Relaxed structures: P21 Te2O5(100) on P63/mmc BaAgP(0001)

1 cell of Te2O5(100) on 2 of BaAgP(0001), with [010] along [11-20]; the film is strained by −1.7% and −4.2% in the plane and +1.8% along its normal. The learned potential PET-MAD placed the film on the substrate, for up to three pairs of terminations. DFT then relaxed up to 6 Å on each side of the interface, with the rest of the substrate held and the rest of the film rigid, and the same atoms of each slab alone.

The interface (10 Ag, 10 Ba, 40 O, 10 P and 16 Te atoms), relaxed in r2SCAN+rVV10:
86
Lattice="4.4837 0 0 0 7.7661 0 0 0 57.6" pbc="T T F"
Ba 4.481 0.079 6.761
Ag 4.481 5.013 8.405
P 2.241 6.474 8.455
Ag 2.243 1.42 8.663
P 4.483 2.541 8.804
Ba 2.24 3.928 10.796
Ba 4.481 7.725 10.824
P 2.242 1.294 13.029
Ag 0 2.589 13.029
P 0 5.177 13.029
Ag 2.242 6.472 13.029
Ba 0 0 15.245
Ba 2.242 3.883 15.245
Ag 2.242 1.294 17.461
P 0 2.589 17.461
Ag 0 5.177 17.461
P 2.242 6.472 17.461
Ba 0 0 19.677
Ba 2.242 3.883 19.677
P 2.242 1.294 21.894
Ag 0 2.589 21.894
P 0 5.177 21.894
Ag 2.242 6.472 21.894
Ba 4.483 7.764 24.198
Ba 2.242 3.884 24.262
P 2.235 6.467 26.175
P 0 2.579 26.289
Ag 2.248 1.174 26.523
Ag 4.478 5.302 26.67
Ba 2.225 3.716 28.817
O 4.46 5.275 29.078
O 4.336 0.348 29.915
Te 0.933 6.529 30.195
O 0.537 2.808 31.036
O 2.047 4.854 31.031
Te 3.471 1.654 31.239
O 4.474 6.024 31.843
O 2.245 7.636 31.773
Te 1.331 4.035 32.596
O 4.376 0.804 32.692
O 2.78 2.822 32.765
Te 3.368 6.99 33.186
O 2.546 5.37 33.599
O 2.421 0.329 34.439
O 0.16 6.599 34.56
O 0.305 1.61 35.34
Te 1.12 7.753 35.778
O 2.078 6.188 36.338
Te 3.679 2.994 36.404
O 0.738 4.063 36.384
O 2.242 1.026 37.016
O 4.479 7.21 37.287
O 2.978 4.178 37.915
Te 1.434 5.245 37.897
O 4.318 2.052 37.966
Te 3.363 0.486 38.529
O 2.55 6.628 38.967
O 2.353 1.705 39.645
O 0.119 0.145 39.937
O 0.305 2.992 40.619
Te 1.12 1.368 41.056
O 2.078 7.569 41.617
Te 3.679 4.375 41.684
O 0.738 5.444 41.663
O 2.242 2.407 42.295
O 4.479 0.826 42.566
O 4.318 3.434 43.245
O 2.978 5.56 43.194
Te 1.434 6.626 43.176
Te 3.363 1.867 43.808
O 2.55 0.243 44.246
O 2.349 3.07 44.948
O 0.121 1.541 45.249
O 0.229 4.309 45.858
Te 1.119 2.752 46.37
O 2.099 1.229 46.922
Te 3.734 5.827 46.927
O 0.888 6.769 46.907
O 2.2 3.854 47.636
O 0.008 2.232 47.961
Te 1.49 0.237 48.491
O 4.336 4.875 48.497
O 3.121 7.076 48.466
Te 3.352 3.296 49.122
O 2.355 1.73 49.56
O 3.594 3.799 50.836

The strained slab of P21 Te2O5(100) alone (40 O and 16 Te atoms), relaxed in r2SCAN+rVV10:
56
Lattice="4.4837 0 0 0 7.7661 0 0 0 35.84" pbc="T T F"
O 1.879 6.262 6.943
O 0.064 0.153 8.148
Te 1.171 6.453 8.559
O 2.015 4.795 9.131
Te 3.677 1.664 9.204
O 0.819 2.598 9.239
O 2.224 7.473 9.802
O 4.441 5.865 10.019
Te 1.441 3.872 10.718
O 4.316 0.703 10.774
O 3.046 2.897 10.75
Te 3.376 6.913 11.316
O 2.489 5.352 11.758
O 2.369 0.318 12.467
O 0.124 6.586 12.729
O 0.318 1.616 13.441
Te 1.133 7.759 13.879
O 2.091 6.194 14.439
Te 3.692 3 14.506
O 0.752 4.069 14.486
O 2.255 1.032 15.117
O 0.009 7.216 15.388
O 2.991 4.184 16.016
Te 1.447 5.25 15.998
O 4.331 2.058 16.067
Te 3.376 0.492 16.63
O 2.563 6.634 17.068
O 2.367 1.711 17.747
O 0.132 0.151 18.038
O 0.318 2.998 18.72
Te 1.133 1.374 19.158
O 2.091 7.575 19.718
Te 3.692 4.381 19.785
O 0.752 5.45 19.765
O 2.255 2.413 20.396
O 0.009 0.832 20.667
O 4.331 3.44 21.346
O 2.991 5.566 21.295
Te 1.447 6.632 21.277
Te 3.376 1.873 21.909
O 2.563 0.249 22.347
O 2.362 3.075 23.049
O 0.134 1.547 23.35
O 0.242 4.315 23.959
Te 1.132 2.758 24.471
O 2.112 1.235 25.023
Te 3.747 5.833 25.028
O 0.901 6.776 25.008
O 2.213 3.86 25.737
O 0.021 2.238 26.062
Te 1.503 0.243 26.592
O 4.349 4.881 26.598
O 3.134 7.082 26.567
Te 3.365 3.302 27.223
O 2.368 1.736 27.661
O 3.607 3.805 28.937

The interface (10 Ag, 10 Ba, 40 O, 10 P and 16 Te atoms), relaxed in r2SCAN+rVV10:
86
Lattice="4.4837 0 0 0 7.7661 0 0 0 57.6" pbc="T T F"
Ba 4.481 0.079 6.858
Ag 4.481 5.013 8.502
P 2.241 6.474 8.552
Ag 2.243 1.42 8.76
P 4.483 2.541 8.901
Ba 2.24 3.928 10.893
Ba 4.481 7.725 10.921
P 2.242 1.294 13.126
Ag 0 2.589 13.126
P 0 5.177 13.126
Ag 2.242 6.472 13.126
Ba 0 0 15.342
Ba 2.242 3.883 15.342
Ag 2.242 1.294 17.558
P 0 2.589 17.558
Ag 0 5.177 17.558
P 2.242 6.472 17.558
Ba 0 0 19.774
Ba 2.242 3.883 19.774
P 2.242 1.294 21.991
Ag 0 2.589 21.991
P 0 5.177 21.991
Ag 2.242 6.472 21.991
Ba 2.247 3.838 24.271
Ba 0.01 0.065 24.36
P 2.284 6.422 26.226
P 4.464 2.642 26.422
Ag 0.074 5.194 26.484
Ag 2.232 1.137 26.883
Ba 2.57 3.981 28.929
O 1.839 1.521 29.099
O 4.116 7.531 29.986
Te 0.26 1.561 30.182
O 1.109 3.436 30.926
O 3.802 5.163 30.957
Te 2.562 6.616 31.11
O 1.323 0.799 31.662
O 3.596 2.271 31.927
Te 0.344 4.191 32.527
O 1.662 5.565 32.577
O 3.385 7.477 32.609
Te 2.471 1.347 33.161
O 1.601 2.949 33.576
O 1.456 0.194 34.319
O 3.688 1.662 34.591
O 3.889 6.643 35.297
Te 0.22 0.501 35.734
O 1.179 2.065 36.295
O 4.323 4.19 36.341
Te 2.78 5.26 36.361
O 1.343 7.227 36.973
O 3.58 1.043 37.244
Te 0.534 3.009 37.854
O 2.079 4.075 37.872
O 3.419 6.201 37.923
Te 2.463 0.002 38.486
O 1.65 1.626 38.924
O 1.454 6.548 39.602
O 3.703 0.342 39.894
O 3.889 5.262 40.575
Te 0.22 6.885 41.014
O 1.179 0.684 41.574
O 4.323 2.809 41.62
Te 2.78 3.878 41.64
O 1.343 5.846 42.252
O 3.58 7.428 42.523
Te 0.534 1.627 43.133
O 2.079 2.694 43.151
O 3.419 4.82 43.202
Te 2.463 6.386 43.765
O 1.65 0.244 44.203
O 1.473 5.193 44.927
O 3.715 6.717 45.173
O 3.823 3.955 45.888
Te 0.225 5.53 46.332
O 4.335 1.484 46.898
Te 2.743 2.504 46.944
O 1.177 7.088 46.892
O 1.296 4.475 47.636
O 3.551 6.099 47.853
Te 0.489 0.278 48.459
O 2.102 1.254 48.456
O 3.36 3.415 48.535
Te 2.506 5.077 49.111
O 1.379 6.54 49.536
O 3.223 4.891 50.737

The strained slab of P21 Te2O5(100) alone (40 O and 16 Te atoms), relaxed in r2SCAN+rVV10:
56
Lattice="4.4837 0 0 0 7.7661 0 0 0 35.84" pbc="T T F"
O 0.964 1.954 6.973
O 3.636 0.296 8.177
Te 0.259 1.762 8.589
O 1.104 3.419 9.163
Te 2.767 6.55 9.232
O 4.394 5.619 9.269
O 1.312 0.741 9.831
O 3.528 2.349 10.049
Te 0.531 4.343 10.749
O 2.137 5.317 10.779
O 3.404 7.511 10.803
Te 2.463 1.301 11.346
O 1.576 2.861 11.789
O 1.455 0.128 12.495
O 3.695 1.627 12.759
O 3.889 6.596 13.47
Te 0.22 0.453 13.908
O 1.178 2.018 14.468
O 4.322 4.143 14.515
Te 2.779 5.212 14.535
O 1.342 7.18 15.146
O 3.579 0.996 15.417
Te 0.534 2.961 16.027
O 2.078 4.027 16.046
O 3.418 6.154 16.096
Te 2.463 7.72 16.659
O 1.65 1.578 17.097
O 1.453 6.501 17.776
O 3.703 0.295 18.067
O 3.889 5.214 18.749
Te 0.22 6.838 19.187
O 1.178 0.636 19.747
O 4.322 2.761 19.794
Te 2.779 3.831 19.814
O 1.342 5.798 20.425
O 3.579 7.38 20.696
Te 0.534 1.58 21.306
O 2.078 2.646 21.325
O 3.418 4.772 21.375
Te 2.463 6.339 21.938
O 1.65 0.196 22.376
O 1.472 5.146 23.1
O 3.715 6.67 23.346
O 3.823 3.908 24.062
Te 0.224 5.483 24.505
O 4.335 1.437 25.071
Te 2.743 2.456 25.118
O 1.176 7.04 25.066
O 1.296 4.428 25.809
O 3.551 6.051 26.026
Te 0.488 0.23 26.633
O 2.101 1.206 26.629
O 3.359 3.367 26.708
Te 2.505 5.03 27.284
O 1.378 6.492 27.709
O 3.223 4.844 28.911
